Relaxed structures from a DFT study of gaseous Hnacnac; name: N,N'-dimethyl-2,4-pentanediimine (enamine)

They can include metastable forms and fragments. An ion may have rearranged or come apart. Learned potentials proposed many of the starting structures.

The neutral form of the molecule with SMILES C/C(NC)=C/C(C)=NC (7 C, 14 H and 2 N atoms, singlet), relaxed in ωB97X-D3(BJ):
23
pbc="F F F"
C -2.44 -0.802 -1.191
C -1.187 -0.276 -0.541
N -1.197 1.01 -0.128
C -2.308 1.921 -0.27
C -0.084 -1.083 -0.379
C 1.163 -0.664 0.233
C 2.267 -1.7 0.318
N 1.315 0.541 0.683
C 2.582 0.911 1.286
H -2.314 -1.852 -1.482
H -2.692 -0.218 -2.091
H -3.299 -0.731 -0.504
H -0.317 1.304 0.305
H -2.021 2.89 0.161
H -2.581 2.092 -1.325
H -3.209 1.572 0.264
H -0.152 -2.11 -0.74
H 3.166 -1.353 -0.217
H 2.563 -1.867 1.366
H 1.956 -2.661 -0.113
H 2.825 0.297 2.173
H 3.428 0.815 0.58
H 2.538 1.961 1.611

The cation of the molecule with SMILES C/C(NC)=C/C(C)=NC (7 C, 14 H and 2 N atoms, charge +1, doublet), relaxed in ωB97X-D3(BJ):
23
pbc="F F F"
C -2.456 -0.8 -1.2
C -1.222 -0.253 -0.553
N -1.191 0.985 -0.143
C -2.288 1.939 -0.25
C -0.058 -1.088 -0.377
C 1.192 -0.705 0.229
C 2.298 -1.723 0.321
N 1.295 0.518 0.669
C 2.531 0.954 1.285
H -2.33 -1.853 -1.476
H -2.696 -0.223 -2.107
H -3.316 -0.713 -0.517
H -0.282 1.25 0.292
H -1.959 2.897 0.169
H -2.571 2.081 -1.303
H -3.162 1.579 0.312
H -0.151 -2.112 -0.743
H 3.196 -1.362 -0.205
H 2.58 -1.888 1.372
H 2.005 -2.687 -0.115
H 2.779 0.329 2.159
H 3.371 0.875 0.573
H 2.435 1.998 1.607

The neutral form of the molecule with SMILES CN=C(C)/C=C(/C)[NH] (6 C, 11 H and 2 N atoms, doublet), relaxed in ωB97X-D3(BJ):
19
pbc="F F F"
C 2.75 0.456 -0.104
N 1.352 0.301 -0.445
C 0.511 -0.025 0.492
C 0.936 -0.258 1.929
C -0.882 -0.177 0.173
C -1.535 -0.01 -1.119
C -3.032 -0.24 -1.133
N -0.948 0.314 -2.219
H 3.318 0.737 -1.002
H 3.18 -0.479 0.299
H 2.9 1.241 0.66
H 1.407 0.647 2.346
H 0.083 -0.527 2.567
H 1.681 -1.067 1.989
H -1.537 -0.452 1.006
H -3.543 0.455 -0.446
H -3.416 -0.087 -2.15
H -3.276 -1.265 -0.806
H 0.052 0.435 -2.039

The cation of the molecule with SMILES CN=C(C)/C=C(/C)[NH] (6 C, 11 H and 2 N atoms, charge +1, singlet), relaxed in ωB97X-D3(BJ):
19
pbc="F F F"
C 2.278 0.165 -0.45
N 0.85 0.056 -0.18
C 0.167 0.112 0.977
C 0.833 0.299 2.3
C -1.191 -0.032 0.67
C -1.287 -0.175 -0.713
C -2.466 -0.386 -1.603
N -0.031 -0.114 -1.189
H 2.477 1.048 -1.073
H 2.636 -0.748 -0.947
H 2.798 0.277 0.507
H 1.381 1.252 2.337
H 0.074 0.31 3.092
H 1.537 -0.521 2.51
H -2.014 -0.031 1.382
H -3.3 0.252 -1.279
H -2.231 -0.151 -2.651
H -2.798 -1.434 -1.546
H 0.288 -0.178 -2.145

The anion of the molecule with SMILES CN=C(C)/C=C(/C)[NH] (6 C, 11 H and 2 N atoms, charge -1, singlet), relaxed in ωB97X-D3(BJ):
19
pbc="F F F"
C -2.302 -1.319 0.73
N -2.198 0.054 0.298
C -0.997 0.488 -0.009
C -0.981 1.941 -0.454
C 0.215 -0.263 0.046
C 1.56 0.132 -0.271
C 2.594 -0.972 -0.057
N 2.068 1.257 -0.704
H -3.357 -1.557 0.953
H -1.95 -2.044 -0.037
H -1.71 -1.531 1.648
H -0.604 2.042 -1.486
H -0.337 2.555 0.198
H -2.01 2.326 -0.41
H 0.126 -1.299 0.383
H 3.59 -0.604 -0.344
H 2.346 -1.863 -0.66
H 2.613 -1.288 1
H 1.335 1.946 -0.824

The neutral form of the molecule with SMILES CN=C(C)C=[C]NC (6 C, 11 H and 2 N atoms, doublet), relaxed in ωB97X-D3(BJ):
19
pbc="F F F"
C -2.096 -1.114 -0.163
N -0.735 -0.611 -0.125
C -0.249 -0.219 1
C -1.024 -0.279 2.3
C 1.123 0.306 1.061
C 1.799 0.627 -0.063
N 1.577 0.345 -1.333
C 1.997 1.198 -2.432
H -2.224 -2.019 0.459
H -2.83 -0.367 0.19
H -2.359 -1.38 -1.197
H -0.417 0.06 3.15
H -1.921 0.359 2.239
H -1.372 -1.305 2.501
H 1.589 0.438 2.04
H 0.796 -0.304 -1.471
H 2.272 0.585 -3.303
H 2.875 1.779 -2.12
H 1.199 1.899 -2.731

The cation of the molecule with SMILES CN=C(C)C=[C]NC (6 C, 11 H and 2 N atoms, charge +1, singlet), relaxed in ωB97X-D3(BJ):
19
pbc="F F F"
C -1.638 1.79 0.99
N -0.76 0.841 0.338
C -1.108 -0.345 0.063
C -2.403 -1.078 0.301
C -0.035 -1.163 -0.619
C 1.101 -0.615 -0.933
N 2.197 -0.072 -1.205
C 3.358 0.01 -0.287
H -1.149 2.126 1.918
H -2.644 1.416 1.228
H -1.727 2.675 0.34
H -2.822 -1.423 -0.657
H -2.22 -1.969 0.923
H -3.15 -0.453 0.802
H -0.184 -2.221 -0.869
H 2.295 0.382 -2.114
H 3.103 -0.509 0.644
H 4.221 -0.463 -0.773
H 3.565 1.071 -0.09

The anion of the molecule with SMILES CN=C(C)C=[C]NC (6 C, 11 H and 2 N atoms, charge -1, singlet), relaxed in ωB97X-D3(BJ):
19
pbc="F F F"
C -2.14 -1.109 -0.115
N -0.862 -0.44 -0.176
C -0.251 -0.137 0.955
C -0.905 -0.49 2.29
C 1.016 0.515 1.023
C 1.848 0.955 -0.044
N 1.361 0.721 -1.279
C 2.067 1.096 -2.477
H -2.106 -2.102 0.386
H -2.933 -0.527 0.405
H -2.506 -1.289 -1.142
H -0.273 -0.171 3.132
H -1.89 -0.004 2.39
H -1.074 -1.577 2.375
H 1.393 0.695 2.037
H 0.454 0.256 -1.373
H 2.302 0.222 -3.117
H 3.011 1.573 -2.174
H 1.491 1.814 -3.095

The neutral form of the molecule with SMILES [CH2]/C(=C/C(C)=NC)NC (7 C, 13 H and 2 N atoms, doublet), relaxed in ωB97X-D3(BJ):
22
pbc="F F F"
C 2.352 -0.703 1.489
C 1.335 -0.31 0.628
C -0.007 -0.367 1.117
C -1.21 -0.031 0.408
C -2.522 -0.179 1.153
N -1.153 0.379 -0.827
C -2.389 0.703 -1.509
N 1.578 0.122 -0.645
C 2.896 0.17 -1.218
H 3.403 -0.693 1.198
H 2.104 -1.038 2.497
H -0.118 -0.71 2.147
H -2.368 -0.535 2.181
H -3.185 -0.891 0.636
H -3.056 0.784 1.197
H -3.071 -0.165 -1.568
H -2.166 1.029 -2.536
H -2.941 1.518 -1.006
H 0.755 0.355 -1.186
H 3.375 -0.827 -1.244
H 2.823 0.538 -2.25
H 3.566 0.851 -0.661

The cation of the molecule with SMILES [CH2]/C(=C/C(C)=NC)NC (7 C, 13 H and 2 N atoms, charge +1, singlet), relaxed in ωB97X-D3(BJ):
22
pbc="F F F"
C 1.698 0.796 0.68
C 1.406 -0.367 -0.137
C 0.626 -0.256 1.074
C -0.853 0.017 0.901
C -1.591 0.581 2.086
N -1.337 -0.256 -0.239
C -2.754 -0.007 -0.477
N 1.516 -0.947 -1.259
C 2.41 -0.54 -2.35
H 1.376 1.766 0.282
H 2.623 0.811 1.268
H 0.911 -0.895 1.92
H -0.936 0.711 2.958
H -2.423 -0.084 2.368
H -2.032 1.559 1.832
H -3.379 -0.617 0.196
H -3.002 -0.269 -1.513
H -3.012 1.052 -0.31
H 0.881 -1.725 -1.43
H 3.011 0.314 -2.017
H 3.062 -1.384 -2.613
H 1.799 -0.259 -3.22

The anion of the molecule with SMILES [CH2]/C(=C/C(C)=NC)NC (7 C, 13 H and 2 N atoms, charge -1, singlet), relaxed in ωB97X-D3(BJ):
22
pbc="F F F"
C 1.693 -1.468 1.898
C 0.951 -0.868 0.9
C -0.328 -0.216 1.145
C -1.089 0.512 0.22
C -2.386 1.115 0.756
N -0.755 0.702 -1.059
C -1.629 1.481 -1.895
N 1.38 -0.852 -0.41
C 2.698 -1.256 -0.789
H 1.315 -1.471 2.924
H 2.643 -1.97 1.704
H -0.702 -0.285 2.17
H -2.526 0.875 1.82
H -3.258 0.736 0.197
H -2.387 2.213 0.644
H -2.655 1.059 -2.013
H -1.203 1.537 -2.913
H -1.771 2.536 -1.562
H 0.81 -0.266 -1.026
H 2.868 -2.339 -0.621
H 2.842 -1.057 -1.864
H 3.49 -0.718 -0.226

The neutral form of the molecule with SMILES C/[C]=C/C(C)=NC (6 C, 10 H and 1 N atoms, doublet), relaxed in ωB97X-D3(BJ):
17
pbc="F F F"
C 3.302 0.561 -0.366
C 1.883 0.218 -0.179
C 0.689 0.778 -0.259
C -0.606 0.105 0.011
C -0.592 -1.352 0.412
N -1.66 0.812 -0.119
C -2.947 0.187 0.136
H 3.874 0.413 0.564
H 3.764 -0.065 -1.146
H 3.408 1.621 -0.669
H 0.595 1.838 -0.548
H -1.067 -1.484 1.398
H 0.433 -1.744 0.459
H -1.169 -1.955 -0.308
H -3.026 -0.186 1.173
H -3.132 -0.669 -0.537
H -3.748 0.923 -0.022

The cation of the molecule with SMILES C/[C]=C/C(C)=NC (6 C, 10 H and 1 N atoms, charge +1, singlet), relaxed in ωB97X-D3(BJ):
17
pbc="F F F"
C 2.746 -0.913 0.318
C 1.284 -0.731 0.112
C 0.644 0.455 0.145
C -0.793 0.616 -0.056
C -1.394 1.989 0.001
N -1.559 -0.372 -0.278
C -2.32 -1.332 -0.488
H 3.264 0.038 0.503
H 3.188 -1.401 -0.567
H 2.921 -1.594 1.167
H 1.19 1.384 0.329
H -2.478 1.976 -0.165
H -1.17 2.429 0.985
H -0.906 2.617 -0.762
H 0.703 -1.643 -0.081
H -2.521 -1.663 -1.518
H -2.798 -1.854 0.354

The anion of the molecule with SMILES C/[C]=C/C(C)=NC (6 C, 10 H and 1 N atoms, charge -1, singlet), relaxed in ωB97X-D3(BJ):
17
pbc="F F F"
C 2.8 -0.57 -0.083
C 1.626 0.309 -0.462
C 0.426 -0.135 0.018
C -0.852 0.55 -0.219
C -0.821 1.82 -1.043
N -2.017 0.185 0.205
C -2.111 -1.026 1.002
H 2.547 -1.47 0.535
H 3.556 0.016 0.474
H 3.324 -0.924 -0.991
H 0.363 -1.062 0.628
H -0.155 2.56 -0.575
H -1.843 2.218 -1.135
H -0.39 1.618 -2.034
H -1.762 -1.926 0.459
H -1.523 -0.97 1.939
H -3.167 -1.192 1.28
